Relaxed structures from a DFT study of one Kr atom in amorphous sp²-bonded BN

They can include metastable forms, forms that only their symmetry keeps from distorting, and reference structures, such as a clean host or a free molecule. Many lattices were held, and may come from another functional. Learned potentials proposed many of the starting structures, and made any amorphous part.

A cell of the film with one added Kr (66 B, 1 Kr and 66 N atoms), relaxed in r2SCAN+rVV10:
133
Lattice="10.9552 0.1116 -0.0539 0.1115 10.958 -0.0725 -0.0525 -0.0723 10.4392" pbc="T T T"
B 2.246 9.877 0.003
N 8.066 5.534 0.134
B 9.712 10.358 0.072
B 3.892 1.926 0.194
B 4.739 6.707 0.224
B 8.637 6.949 0.22
B 5.752 0.103 0.327
N 9.976 0.837 0.347
N 3.273 6.893 0.384
B 6.764 4.983 0.549
N 6.678 3.459 0.579
N 10.081 7.126 0.55
B 0.403 0.599 0.691
N 5.595 5.802 1.041
B 10.837 8.213 1.125
N 10.156 9.533 1.238
N 7.737 1.273 1.319
B 9.186 1.257 1.448
N 2.678 10.015 1.363
N 3.234 1.618 1.452
B 2.406 6.889 1.516
B 7.393 2.708 1.585
N 1.276 7.947 1.567
B 2.376 0.516 1.726
N 5.969 10.803 1.71
B 7.264 0.081 2.01
N 0.968 0.879 1.973
B 1.859 9.182 2.187
B 5.293 5.651 2.489
B 3.133 2.474 2.616
B 9.63 9.733 2.578
N 2.788 6.141 2.655
N 8.196 10.098 2.697
N 9.678 1.461 2.784
N 7.958 3.18 2.846
N 2.229 3.631 2.817
B 3.141 4.747 2.773
B 5.354 10.16 2.828
B 0.144 1.431 2.982
N 4.547 4.493 2.963
B 7.467 8.991 3.276
N 5.873 6.618 3.421
N 6.055 9.051 3.402
B 8.635 2.115 3.61
B 5.24 7.903 3.637
N 1.804 9.49 3.612
N 4.166 10.621 3.555
N 4.081 2.237 3.696
B 7.296 6.589 3.721
N 8.138 7.787 3.713
N 10.296 9.068 3.744
B 4.943 3.396 3.801
B 1.205 3.511 3.833
B 7.354 4.056 3.841
B 2.852 6.994 3.842
N 3.826 8.11 3.911
B 3.295 9.473 3.853
B 9.572 7.85 4.005
N 0.609 2.208 4.102
N 7.915 5.353 4.126
B 4.484 0.972 4.208
B 0.68 9.101 4.423
N 6.217 3.35 4.469
B 0.597 6.016 4.529
N 10.193 6.607 4.46
N 0.727 4.574 4.699
N 1.821 6.818 4.746
B 6.621 2.046 4.942
N 8.093 1.765 4.955
B 8.997 5.841 4.984
N 5.579 1.046 5.238
B 0.089 1.933 5.392
Kr 2.483 0.384 5.803
N 10.272 0.893 5.803
N 0.887 8.743 5.874
B 8.84 1.028 6.002
B 1.735 7.57 5.987
B 0.452 4.217 6.055
N 0.424 2.852 6.421
N 8.832 6.03 6.372
B 5.216 1.093 6.645
B 10.156 6.37 6.936
B 10.858 8.897 6.927
B 10.823 0.393 7.045
N 0.081 5.096 7.147
N 2.147 6.897 7.228
N 4.389 2.115 7.309
N 8.313 0.602 7.355
B 3.244 5.868 7.433
N 4.546 6.486 7.374
B 4.497 3.591 7.483
N 5.806 4.259 7.523
B 8.016 5.677 7.497
N 10.624 7.563 7.503
N 10.377 10.101 7.46
N 5.888 0.22 7.622
B 5.737 5.713 7.577
B 0.711 2.44 7.746
N 3.263 4.399 7.804
N 4.607 9.11 7.902
N 0.723 1.043 7.962
B 7.05 1.055 7.972
N 6.933 6.499 7.992
B 7.021 3.631 8.125
B 0.989 6.956 8.082
B 9.126 10.541 8.076
B 4.723 7.702 8.232
N 8.204 4.405 8.257
B 5.673 10.073 8.332
B 0.152 4.539 8.447
B 3.713 1.513 8.454
B 3.434 9.686 8.532
N 3.045 0.171 8.586
N 6.902 2.293 8.711
N 1.032 3.445 8.765
B 2.474 3.548 8.76
B 1.607 0.407 8.902
B 6.659 7.137 9.267
N 10.24 5.171 9.445
N 2.574 8.862 9.396
N 8.811 9.951 9.403
N 3.234 2.5 9.466
B 8.847 4.851 9.515
N 1.135 6.697 9.489
N 5.253 7.31 9.547
N 6.314 10.015 9.707
B 7.585 9.248 9.807
B 2.339 7.484 9.868
B 6.213 2.338 9.986
B 10.844 6.311 10.068
N 7.662 7.824 10.118
N 1.284 10.839 10.053
N 5.171 1.335 10.303

A cell of the film with one added Kr (66 B, 1 Kr and 66 N atoms), relaxed in r2SCAN+rVV10:
133
Lattice="10.9552 0.1116 -0.0539 0.1115 10.958 -0.0725 -0.0525 -0.0723 10.4392" pbc="T T T"
B 2.242 9.931 -0.011
B 9.685 10.391 0.056
B 3.851 1.947 0.183
N 8.051 5.565 0.15
B 4.713 6.731 0.241
B 8.627 6.981 0.231
N 9.96 0.87 0.312
B 5.711 0.168 0.406
N 3.247 6.93 0.393
N 10.077 7.152 0.548
B 0.395 0.659 0.636
N 6.661 3.492 0.589
B 6.743 5.011 0.561
N 5.557 5.806 1.043
B 10.827 8.245 1.125
N 10.138 9.565 1.22
N 7.718 1.305 1.309
B 9.169 1.281 1.423
N 2.639 10.06 1.37
N 3.225 1.659 1.473
B 2.392 6.929 1.531
B 7.376 2.738 1.587
N 1.26 7.984 1.599
B 2.34 0.566 1.707
N 5.893 10.946 1.815
N 0.938 0.928 1.926
B 7.214 0.147 2.032
B 1.829 9.235 2.213
B 5.229 5.645 2.484
B 9.587 9.756 2.548
B 3.096 2.496 2.649
N 8.14 10.108 2.64
N 2.796 6.165 2.658
N 9.659 1.484 2.766
N 2.185 3.656 2.816
B 3.104 4.759 2.773
N 7.931 3.196 2.855
B 5.292 10.217 2.898
B 0.129 1.443 2.959
N 4.506 4.469 2.954
B 7.401 8.968 3.129
N 5.984 9.04 3.311
N 5.796 6.619 3.416
N 8.098 7.754 3.502
B 8.612 2.13 3.604
B 7.239 6.584 3.639
B 5.168 7.909 3.61
N 1.746 9.561 3.65
N 10.235 9.077 3.719
N 4.11 10.646 3.703
N 3.991 2.253 3.784
B 4.888 3.396 3.828
B 1.165 3.517 3.831
B 7.302 4.061 3.845
B 2.801 7.011 3.85
B 9.516 7.844 3.908
N 3.761 8.134 3.939
B 3.226 9.508 3.932
N 0.633 2.179 4.094
N 7.842 5.366 4.122
B 4.42 1.006 4.296
N 10.115 6.619 4.434
B 0.612 9.141 4.432
N 6.174 3.344 4.47
B 0.519 6.024 4.508
N 0.642 4.578 4.675
N 1.736 6.835 4.719
N 8.072 1.779 4.95
B 6.599 2.05 4.952
B 8.925 5.857 4.975
N 5.567 1.048 5.272
B 0.071 1.905 5.358
N 10.247 0.856 5.742
N 0.834 8.771 5.88
B 8.825 1.054 5.999
B 0.358 4.217 6.031
B 1.668 7.582 5.969
Kr 7.394 8.891 6.197
N 0.314 2.855 6.383
N 8.777 6.029 6.369
B 5.195 1.1 6.673
B 10.105 6.375 6.936
B 10.806 8.908 6.937
B 10.835 0.359 6.96
N 0.023 5.096 7.137
N 2.099 6.907 7.205
N 4.318 2.128 7.256
N 8.312 0.687 7.371
B 3.198 5.882 7.443
N 4.501 6.497 7.434
B 4.453 3.599 7.47
N 5.764 4.267 7.537
B 7.977 5.68 7.511
N 10.578 7.567 7.503
N 10.342 10.123 7.463
B 5.691 5.717 7.624
N 5.865 0.269 7.694
B 0.677 2.42 7.678
N 0.784 1.013 7.814
N 3.215 4.401 7.799
N 4.631 9.121 7.924
B 7.037 1.105 7.997
N 6.894 6.482 8.041
B 6.99 3.656 8.143
B 0.955 6.976 8.076
B 9.105 10.599 8.081
N 8.181 4.419 8.276
B 4.718 7.723 8.272
N 3.022 0.15 8.438
B 3.631 1.508 8.371
B 0.103 4.528 8.432
B 5.646 10.12 8.411
B 3.419 9.688 8.48
N 6.868 2.332 8.733
N 0.973 3.413 8.717
B 2.416 3.527 8.73
B 1.613 0.404 8.807
B 6.646 7.151 9.301
N 3.16 2.451 9.426
N 2.56 8.897 9.391
N 8.764 9.996 9.401
B 8.828 4.872 9.533
N 10.227 5.182 9.453
N 1.12 6.727 9.482
N 5.243 7.341 9.584
B 7.548 9.289 9.842
N 6.268 10.053 9.797
B 2.32 7.517 9.868
B 6.177 2.372 10.003
N 1.21 -0.03 10.083
B 10.832 6.329 10.065
N 7.65 7.858 10.133
N 5.139 1.382 10.334

A cell of the film (66 B and 66 N atoms), relaxed in r2SCAN+rVV10:
132
Lattice="10.9552 0.1116 -0.0539 0.1115 10.958 -0.0725 -0.0525 -0.0723 10.4392" pbc="T T T"
B 2.231 9.931 0.028
B 9.716 10.403 0.047
N 8.077 5.509 0.146
N 5.377 1.303 0.177
B 4.743 6.717 0.243
B 8.683 6.907 0.21
N 9.97 0.873 0.324
N 3.276 6.898 0.397
N 10.123 7.108 0.541
B 0.418 0.698 0.597
N 6.644 3.481 0.634
B 6.75 5.003 0.586
N 5.591 5.822 1.078
B 10.848 8.232 1.122
N 10.106 9.544 1.211
N 7.767 1.341 1.398
B 9.217 1.315 1.446
N 2.66 10.115 1.395
B 2.434 6.926 1.546
B 4.867 1.116 1.597
B 7.422 2.781 1.638
N 1.291 8.006 1.591
B 2.428 0.622 1.776
N 1.042 1.101 1.807
N 3.501 1.535 1.884
B 7.198 0.287 2.19
B 1.844 9.273 2.223
N 5.753 0.382 2.434
B 5.254 5.701 2.541
B 9.534 9.752 2.53
N 9.771 1.607 2.73
N 2.847 6.178 2.679
N 8.1 10.161 2.678
B 3.195 4.772 2.824
B 0.24 1.546 2.89
N 7.992 3.293 2.865
N 2.291 3.66 2.871
B 3.205 2.484 2.973
N 4.595 4.511 3.074
B 7.362 9.1 3.335
N 5.774 6.756 3.411
B 5.292 10.451 3.389
B 8.739 2.243 3.59
N 5.956 9.194 3.553
N 1.696 9.618 3.64
B 7.185 6.694 3.741
N 8.033 7.881 3.738
B 5.131 8.027 3.679
N 10.194 9.115 3.702
B 1.23 3.556 3.838
B 7.332 4.122 3.881
B 2.798 7.053 3.854
B 4.941 3.46 4.029
B 9.473 7.909 3.998
N 3.712 8.203 3.961
B 3.162 9.588 4.024
N 4.016 10.729 3.964
N 0.745 2.191 4.076
N 7.806 5.459 4.14
N 3.983 2.399 4.179
B 0.555 9.207 4.396
B 0.501 6.06 4.505
N 10.096 6.663 4.455
N 6.278 3.377 4.569
N 0.627 4.603 4.649
N 1.712 6.876 4.706
B 4.266 1.083 4.834
N 8.239 1.879 4.92
B 6.753 2.053 4.938
B 8.915 5.893 4.988
N 5.89 0.956 5.164
B 0.134 1.885 5.305
N 10.322 0.818 5.663
N 0.768 8.826 5.83
B 8.916 1.095 5.942
B 1.635 7.683 5.916
B 0.361 4.215 6.004
N 3.94 0.752 6.289
N 0.304 2.842 6.339
B 5.327 0.515 6.397
N 8.814 5.974 6.393
B 10.85 0.318 6.894
B 10.136 6.346 6.947
B 10.758 8.898 6.888
N 0.086 5.091 7.133
N 2.101 7.109 7.173
N 8.344 0.743 7.315
B 3.184 6.106 7.344
N 4.551 6.585 7.329
N 10.301 10.115 7.396
B 3.45 1.149 7.546
B 7.981 5.607 7.499
N 10.568 7.569 7.49
N 5.979 0.123 7.646
B 0.653 2.374 7.628
B 5.664 5.719 7.6
B 4.258 3.777 7.677
N 5.646 4.262 7.684
N 3.111 4.718 7.664
N 0.736 0.982 7.801
B 7.044 1.095 7.94
N 4.563 9.096 7.902
N 3.492 2.558 7.965
N 6.91 6.449 7.981
B 9.113 10.627 8.025
B 0.969 7.059 8.059
B 2.41 3.549 8.175
B 6.883 3.62 8.217
B 4.732 7.707 8.246
N 8.126 4.337 8.283
B 5.65 9.97 8.269
N 2.925 0.103 8.442
B 0.167 4.493 8.419
B 3.359 9.659 8.504
N 1.067 3.361 8.636
B 1.554 0.352 8.804
N 6.737 2.261 8.767
B 6.678 7.094 9.25
N 10.248 5.126 9.425
N 8.83 10 9.362
B 8.836 4.806 9.512
N 1.14 6.728 9.45
N 2.591 8.877 9.467
N 5.277 7.301 9.555
N 6.374 9.853 9.639
B 7.711 9.176 9.736
B 2.338 7.495 9.894
B 10.865 6.291 10.035
N 1.256 10.849 9.991
B 6.17 2.344 10.11
N 7.736 7.779 10.055
B 5.842 0.033 10.253

A cell of the film (66 B and 66 N atoms), relaxed in r2SCAN+rVV10:
132
Lattice="10.9552 0.1116 -0.0539 0.1115 10.958 -0.0725 -0.0525 -0.0723 10.4392" pbc="T T T"
B 3.974 2.11 0.148
N 8.01 5.585 0.124
B 2.359 9.926 0.078
B 9.824 10.422 0.085
B 5.749 0.135 0.185
B 8.625 7.003 0.242
B 4.726 6.642 0.298
N 10.225 0.85 0.392
N 6.702 3.433 0.499
N 3.248 6.792 0.473
B 6.738 4.981 0.574
N 10.068 7.141 0.617
B 0.684 0.683 0.784
N 5.597 5.794 1.138
B 10.863 8.23 1.188
N 7.884 1.297 1.254
N 10.201 9.561 1.254
B 9.35 1.305 1.428
N 3.319 1.775 1.386
N 2.765 9.968 1.428
B 7.457 2.721 1.512
N 6.048 10.804 1.545
B 2.446 6.943 1.648
N 1.292 7.966 1.69
B 7.34 0.113 1.905
B 2.801 0.434 2.052
N 1.205 0.886 2.102
B 1.923 9.223 2.311
B 3.123 2.642 2.521
B 5.268 5.788 2.596
B 9.654 9.78 2.585
B 5.313 10.289 2.648
N 8.22 10.161 2.677
N 9.806 1.568 2.765
N 7.962 3.222 2.802
N 2.234 3.808 2.793
N 2.957 6.316 2.813
B 3.185 4.894 2.899
B 0.295 1.472 3.021
N 4.575 4.622 3.129
N 3.993 10.889 3.189
B 7.437 9.139 3.33
N 6.006 9.292 3.443
B 8.684 2.156 3.549
N 5.845 6.825 3.452
N 4.019 2.378 3.683
B 5.202 8.112 3.701
N 1.82 9.64 3.724
B 7.354 4.097 3.819
B 7.249 6.719 3.777
N 8.091 7.925 3.821
N 10.298 9.146 3.779
B 4.943 3.478 3.864
B 1.254 3.617 3.857
B 4.466 1.105 4.004
B 2.904 7.188 3.986
N 0.719 2.283 4.148
N 7.864 5.436 4.111
B 9.543 7.948 4.067
N 3.837 8.319 4.067
B 3.312 9.782 4.181
N 6.244 3.344 4.49
N 10.166 6.684 4.492
B 0.67 9.242 4.473
B 0.591 6.121 4.58
N 0.761 4.67 4.745
N 1.795 6.956 4.813
N 8.089 1.731 4.852
B 6.626 2.006 4.856
N 5.574 0.976 4.973
B 8.971 5.885 4.992
B 0.157 2.006 5.415
N 3.793 10.468 5.606
N 10.255 0.989 5.776
B 8.803 1.021 5.912
N 0.875 8.906 5.938
B 5.052 0.161 6.02
B 1.699 7.718 6.039
B 0.519 4.283 6.102
N 8.845 5.991 6.396
N 0.521 2.91 6.459
B 3.025 10.547 6.674
B 10.763 0.453 6.996
B 10.155 6.39 6.971
B 10.802 8.97 6.953
N 8.17 0.539 7.221
N 0.128 5.143 7.212
N 2.124 7.101 7.301
N 5.644 0.148 7.357
N 4.557 6.546 7.352
N 10.301 10.175 7.445
B 7.991 5.639 7.503
B 3.188 6.082 7.538
N 10.585 7.618 7.518
B 6.848 1.002 7.743
B 5.666 5.72 7.734
B 0.732 2.472 7.791
N 0.63 1.073 7.95
N 6.933 6.495 7.997
N 4.537 9.023 8.024
N 2.629 10.56 7.956
N 5.616 4.313 8.091
B 0.945 7.043 8.142
B 9.053 10.616 8.06
N 3.114 4.812 8.21
B 6.911 3.615 8.284
N 8.152 4.352 8.261
B 4.768 7.642 8.308
B 5.544 10.08 8.261
B 0.135 4.547 8.505
B 3.231 9.349 8.51
N 6.81 2.193 8.596
B 4.279 4.013 8.612
B 1.476 0.289 8.778
N 1.014 3.429 8.861
B 2.398 3.784 9.01
B 6.693 7.114 9.297
N 8.841 10.081 9.441
B 8.782 4.864 9.512
N 10.175 5.187 9.461
N 1.076 6.698 9.54
N 6.351 10.096 9.525
N 3.581 3.137 9.614
N 5.272 7.215 9.613
N 2.518 8.767 9.585
B 7.624 9.318 9.741
B 6.193 2.27 9.9
B 2.279 7.4 10.027
B 10.787 6.313 10.111
N 7.692 7.896 10.08
N 1.497 0.082 10.153
N 5.129 1.321 10.198

A cell of the film with one added Kr (66 B, 1 Kr and 66 N atoms), relaxed in r2SCAN+rVV10:
133
Lattice="10.8452 0.2062 -0.0122 0.2051 10.6247 0.0853 -0.0116 0.0853 10.9186" pbc="T T T"
N 4.729 0.265 0.103
N 6.763 1.635 0.129
B 10.398 2.673 0.254
N 2.488 3.754 0.265
B 3.38 4.91 0.37
N 10.797 1.317 0.624
B 1.029 7.733 0.616
B 1.379 1.162 0.915
N 10.561 7.468 0.898
B 10.132 10.773 0.936
N 8.861 4.992 1.046
B 5.654 5.649 0.992
B 3.196 8.923 1.138
N 0.095 3.508 1.163
N 4.447 4.929 1.333
B 1.486 3.708 1.367
B 6.951 1.252 1.516
N 1.986 8.223 1.615
B 5.005 10.543 1.557
B 10.018 4.591 1.823
B 8.103 6.021 1.792
N 6.665 5.953 1.999
N 4.091 9.554 2.079
N 1.992 1.225 2.224
B 10.03 7.628 2.215
N 5.807 0.654 2.254
N 8.119 1.733 2.29
N 9.739 10.375 2.322
B 2.87 2.406 2.491
B 4.536 4.106 2.533
N 2.135 3.713 2.631
N 4.244 2.627 2.657
N 8.86 6.933 2.677
B 8.912 0.767 3.033
B 5.436 1.845 2.959
B 1.521 7.905 2.999
N 10.252 4.98 3.221
N 10.916 8.319 3.171
B 10.734 9.731 3.181
B 7.767 2.66 3.34
B 1.76 0.412 3.401
B 6.248 5.748 3.402
B 3.936 9.681 3.549
N 5.32 4.661 3.581
B 9.526 6.129 3.716
N 6.406 2.554 3.77
B 1.719 3.952 3.995
N 0.727 10.434 4.031
N 3.016 0.127 4.086
B 10.178 3.742 4.059
N 2.261 7.34 4.069
N 8.823 3.248 4.222
N 4.445 8.693 4.438
N 9.117 0.868 4.53
B 5.767 3.634 4.502
B 3.683 7.454 4.451
N 0.65 3.106 4.612
N 2.457 4.968 4.657
N 6.748 6.381 4.655
B 10.49 0.668 4.923
B 1.697 6.21 4.87
N 9.324 6.302 5.141
B 8.644 2.131 5.21
N 4.317 6.42 5.184
B 3.266 0.547 5.439
B 7.933 5.992 5.411
B 1.171 2.07 5.474
B 5.653 6.907 5.47
B 3.473 5.344 5.61
N 2.604 1.809 5.814
B 4.849 9.076 5.807
N 5.742 3.617 5.942
N 0.19 1.189 6.119
N 0.878 6.105 6.085
B 10.297 6.168 6.217
B 7.191 3.787 6.31
N 8.003 2.521 6.422
N 5.671 8.052 6.447
N 4.383 10.37 6.358
N 7.681 5.1 6.56
B 5.239 2.466 6.707
Kr 9.286 9.181 6.884
N 5.977 1.247 7.042
N 3.152 5.22 7.033
B 1.781 5.691 7.231
B 2.788 2.067 7.267
B 4.98 0.201 7.44
B 7.316 1.681 7.423
B 0.367 1.276 7.541
N 4.064 2.599 7.621
N 9.768 5.904 7.56
B 8.372 5.56 7.734
B 4.275 5.52 7.923
B 5.561 7.741 7.88
N 1.685 1.664 8.113
N 4.535 6.896 8.437
N 5.234 4.583 8.545
N 10.184 1.257 8.584
N 1.239 5.858 8.56
B 10.651 5.941 8.683
N 7.788 1.795 8.771
B 4.616 3.293 8.8
N 6.643 8.201 8.776
N 5.148 10.154 8.812
N 7.548 5.875 8.914
B 9.168 2.218 9.104
B 6.474 9.541 9.182
B 6.236 5.445 9.327
B 7.641 7.334 9.33
B 1.735 0.971 9.402
N 1.326 10.234 9.52
B 10.748 10.805 9.565
B 1.942 6.523 9.661
B 7.321 1.033 9.916
B 4.455 6.567 9.891
N 7.524 10.175 9.905
N 10.061 5.816 10.005
B 2.026 9.069 9.952
N 4.452 2.646 10.105
N 9.51 3.238 10.124
N 1.333 7.782 10.092
N 8.701 7.941 10.124
B 4.379 10.113 10.114
B 8.678 9.402 10.256
N 3.181 6.082 10.351
N 5.704 6.175 10.519
N 2.196 1.496 10.647
B 3.043 2.671 10.616
B 9.353 4.722 10.572
B 9.787 7.117 10.641
N 3.365 9.189 10.581
N 9.843 10.213 10.623
B 5.29 1.627 10.678

A cell of the film with one added Kr (66 B, 1 Kr and 66 N atoms), relaxed in r2SCAN+rVV10:
133
Lattice="10.8452 0.2062 -0.0122 0.2051 10.6247 0.0853 -0.0116 0.0853 10.9186" pbc="T T T"
N 4.728 0.262 0.101
N 6.762 1.633 0.141
B 10.395 2.677 0.256
N 2.488 3.773 0.251
B 3.386 4.922 0.353
B 1.032 7.723 0.611
N 10.784 1.323 0.65
B 1.369 1.172 0.933
N 10.56 7.472 0.893
N 8.862 4.997 1.038
B 5.658 5.664 0.978
B 10.115 10.78 0.967
B 3.2 8.911 1.135
N 0.096 3.518 1.154
N 4.454 4.934 1.317
B 1.487 3.719 1.353
B 6.945 1.244 1.527
N 1.995 8.203 1.61
B 4.997 10.542 1.557
B 10.014 4.594 1.819
B 8.107 6.03 1.78
N 6.669 5.968 1.984
N 4.085 9.552 2.077
N 1.989 1.231 2.235
B 10.033 7.636 2.211
N 5.796 0.652 2.26
N 8.109 1.717 2.311
N 9.725 10.366 2.35
B 2.873 2.411 2.483
B 4.546 4.111 2.518
N 4.246 2.634 2.65
N 2.137 3.717 2.613
N 8.864 6.938 2.669
B 5.431 1.845 2.963
B 1.526 7.876 2.992
B 8.887 0.745 3.066
N 10.241 4.975 3.22
N 10.928 8.322 3.167
B 10.736 9.732 3.196
B 1.754 0.421 3.412
B 7.762 2.649 3.357
B 6.255 5.756 3.386
B 3.922 9.672 3.545
N 5.335 4.665 3.563
B 9.524 6.132 3.711
N 6.398 2.548 3.783
B 1.738 3.923 3.985
N 2.261 7.272 4.047
N 0.716 10.454 4.041
N 3.015 0.127 4.085
B 10.18 3.732 4.054
N 8.829 3.231 4.23
B 3.677 7.422 4.447
N 4.414 8.676 4.434
B 5.763 3.642 4.499
N 9.087 0.842 4.57
N 0.658 3.095 4.595
N 6.75 6.394 4.636
N 2.503 4.911 4.656
B 10.472 0.676 4.94
B 1.71 6.137 4.854
N 9.323 6.325 5.134
B 8.639 2.129 5.234
N 4.324 6.404 5.19
B 3.281 0.552 5.431
B 7.932 6.015 5.399
B 1.164 2.072 5.478
B 5.656 6.907 5.458
B 3.497 5.314 5.617
N 2.595 1.793 5.827
B 4.857 9.077 5.787
N 5.726 3.638 5.941
N 0.162 1.223 6.129
N 0.876 5.994 6.054
B 10.294 6.155 6.203
B 7.179 3.81 6.311
N 4.424 10.383 6.33
N 7.991 2.547 6.435
N 5.68 8.054 6.424
N 7.675 5.124 6.548
B 5.225 2.486 6.712
Kr 1.579 8.857 6.843
N 3.161 5.202 7.038
N 5.97 1.276 7.054
B 1.781 5.636 7.221
B 2.78 2.051 7.28
B 4.989 0.209 7.429
B 7.305 1.708 7.435
B 0.354 1.27 7.553
N 4.048 2.608 7.628
N 9.761 5.936 7.551
B 8.367 5.581 7.722
B 4.283 5.518 7.923
B 5.574 7.745 7.856
N 1.68 1.632 8.127
N 4.55 6.899 8.416
N 1.239 5.85 8.546
N 10.168 1.238 8.589
N 5.24 4.582 8.551
B 10.648 5.952 8.672
N 6.661 8.213 8.741
N 7.778 1.81 8.78
B 4.613 3.296 8.807
N 5.145 10.154 8.8
N 7.55 5.885 8.906
B 9.161 2.218 9.108
B 6.477 9.548 9.159
B 6.241 5.456 9.324
B 7.651 7.347 9.308
B 1.727 0.971 9.434
B 1.946 6.523 9.643
N 1.307 10.25 9.605
B 10.733 10.813 9.604
B 7.316 1.038 9.922
B 4.463 6.583 9.874
N 7.517 10.181 9.896
N 10.061 5.825 9.995
B 2.018 9.074 9.978
N 4.451 2.645 10.11
N 9.515 3.24 10.119
N 1.333 7.779 10.085
N 8.707 7.953 10.109
B 4.382 10.11 10.108
N 3.19 6.09 10.329
B 8.669 9.411 10.259
N 5.709 6.198 10.509
B 3.042 2.683 10.621
B 9.36 4.728 10.565
B 9.789 7.127 10.632
N 3.371 9.182 10.577
N 2.189 1.514 10.667
B 5.288 1.626 10.684
N 9.818 10.227 10.654

A cell of the film with one added Kr (66 B, 1 Kr and 66 N atoms), relaxed in r2SCAN+rVV10:
133
Lattice="10.8452 0.2062 -0.0122 0.2051 10.6247 0.0853 -0.0116 0.0853 10.9186" pbc="T T T"
N 6.723 1.653 0.241
N 2.469 3.767 0.23
N 4.662 0.363 0.302
B 10.41 2.686 0.265
B 3.398 4.882 0.338
N 10.768 1.314 0.635
B 1.032 7.723 0.623
B 1.349 1.162 0.926
B 5.668 5.541 0.94
N 10.535 7.522 0.868
N 8.896 5.012 1.007
B 10.09 10.777 0.959
N 0.108 3.504 1.18
B 3.198 8.918 1.214
N 4.463 4.836 1.294
B 1.499 3.71 1.356
B 6.892 1.231 1.648
N 1.99 8.185 1.644
B 5.017 10.563 1.73
B 10.03 4.604 1.809
B 8.11 6.005 1.754
N 6.675 5.86 1.948
N 1.933 1.21 2.241
B 10.017 7.634 2.193
N 4.075 9.527 2.185
N 8.136 1.678 2.32
N 9.732 10.323 2.339
N 5.825 0.609 2.441
B 2.873 2.371 2.509
B 4.512 4.005 2.526
N 2.153 3.712 2.612
N 8.837 6.945 2.64
N 4.231 2.548 2.719
B 1.538 7.909 3.022
B 8.898 0.714 3.065
N 10.244 5.008 3.198
N 10.924 8.261 3.186
B 10.713 9.679 3.201
B 7.808 2.681 3.308
B 6.238 5.637 3.324
B 1.676 0.39 3.412
B 5.371 1.674 3.472
N 5.242 4.648 3.579
B 3.94 9.77 3.622
N 6.49 2.662 3.721
B 9.53 6.161 3.682
B 10.18 3.771 4.044
B 1.715 3.963 3.964
N 2.938 0.167 4.121
N 2.32 7.44 4.134
N 0.69 10.371 4.059
N 8.868 3.239 4.227
B 5.844 3.673 4.497
N 4.544 8.784 4.533
N 9.1 0.828 4.561
N 0.635 3.148 4.59
N 2.463 5.019 4.58
N 6.791 6.193 4.591
B 3.707 7.514 4.564
B 10.467 0.638 4.947
B 1.724 6.245 4.857
B 3.454 1.167 5.014
N 4.856 1.339 4.982
N 9.348 6.359 5.111
B 8.675 2.125 5.218
N 4.335 6.434 5.246
B 8.006 5.904 5.374
B 5.747 6.667 5.435
B 1.11 2.138 5.488
B 3.463 5.302 5.558
B 5.411 8.741 5.562
N 2.54 2.033 5.795
N 5.89 3.479 5.928
N 0.185 1.199 6.115
N 0.903 6.111 6.057
B 5.428 2.041 6.165
B 10.314 6.259 6.189
B 7.25 3.724 6.353
N 5.975 7.857 6.415
N 8.132 2.494 6.488
N 7.76 5.066 6.538
Kr 2.286 8.999 6.943
N 3.148 5.094 6.983
N 6.215 1.089 7.133
B 2.815 1.954 7.213
B 1.791 5.647 7.2
B 0.379 1.257 7.54
B 7.462 1.648 7.499
N 9.771 6.061 7.531
N 4.255 2.13 7.618
B 8.386 5.638 7.69
B 4.302 5.39 7.846
B 5.623 7.645 7.865
B 5.079 0.86 7.983
N 1.734 1.573 8.085
N 4.604 6.779 8.341
N 5.251 4.466 8.449
N 1.26 5.875 8.526
N 10.2 1.267 8.588
B 10.657 6.03 8.647
B 4.697 3.138 8.717
N 7.519 5.948 8.833
N 6.53 8.274 8.811
N 7.827 1.866 8.883
N 5.06 10.394 8.957
B 9.206 2.257 9.136
B 6.249 5.39 9.248
B 6.362 9.627 9.211
B 7.577 7.394 9.315
B 1.733 0.949 9.418
B 1.966 6.521 9.642
N 1.296 10.237 9.613
B 10.724 10.826 9.607
B 4.485 6.478 9.821
N 7.446 10.229 9.919
B 7.305 1.1 10.005
N 10.06 5.885 9.967
B 2.031 9.088 10.024
N 4.453 2.639 10.077
N 9.591 3.291 10.111
N 1.374 7.774 10.108
N 8.646 7.99 10.1
N 3.212 6.06 10.305
B 8.606 9.455 10.25
B 4.319 10.254 10.287
B 9.415 4.759 10.547
N 5.715 6.068 10.46
N 2.169 1.518 10.645
B 3.03 2.686 10.591
B 9.752 7.176 10.61
N 9.773 10.252 10.631
N 3.363 9.241 10.67
B 5.269 1.683 10.808
